Relaxed crystal structures

KTl3Cl4 (Pm-3m), relaxed in r2SCAN+rVV10:
{"group": "Pm-3m", "cell": {"a": 6.335}, "sites": [["K", "1a", 0, 0, 0], ["Tl", "3c", 0, 0.5, 0.5], ["Cl", "1b", 0.5, 0.5, 0.5], ["Cl", "3d", 0.5, 0, 0]]}

Tl3InCl6 (Fm-3m), relaxed in r2SCAN+rVV10:
{"group": "Fm-3m", "cell": {"a": 10.838}, "sites": [["Tl", "8c", 0.25, 0.25, 0.25], ["In", "4a", 0, 0, 0], ["Tl", "4b", 0.5, 0.5, 0.5], ["Cl", "24e", 0.2307, 0, 0]]}

NaTl3Cl4 (Pm-3m), relaxed in r2SCAN+rVV10:
{"group": "Pm-3m", "cell": {"a": 6.254}, "sites": [["Na", "1a", 0, 0, 0], ["Tl", "3c", 0, 0.5, 0.5], ["Cl", "1b", 0.5, 0.5, 0.5], ["Cl", "3d", 0.5, 0, 0]]}

KTl3Cl4 (Im-3m), relaxed in r2SCAN+rVV10:
{"group": "Im-3m", "cell": {"a": 7.56}, "sites": [["K", "2a", 0, 0, 0], ["Tl", "6b", 0, 0.5, 0.5], ["Cl", "8c", 0.25, 0.25, 0.25]]}

KTl3Cl4 (P4/mmm), relaxed in r2SCAN+rVV10:
{"group": "P4/mmm", "cell": {"a": 3.775, "c": 15.157}, "sites": [["K", "1a", 0, 0, 0], ["Tl", "2g", 0, 0, 0.2486], ["Tl", "1b", 0, 0, 0.5], ["Cl", "2h", 0.5, 0.5, 0.1206], ["Cl", "2h", 0.5, 0.5, 0.3743]]}
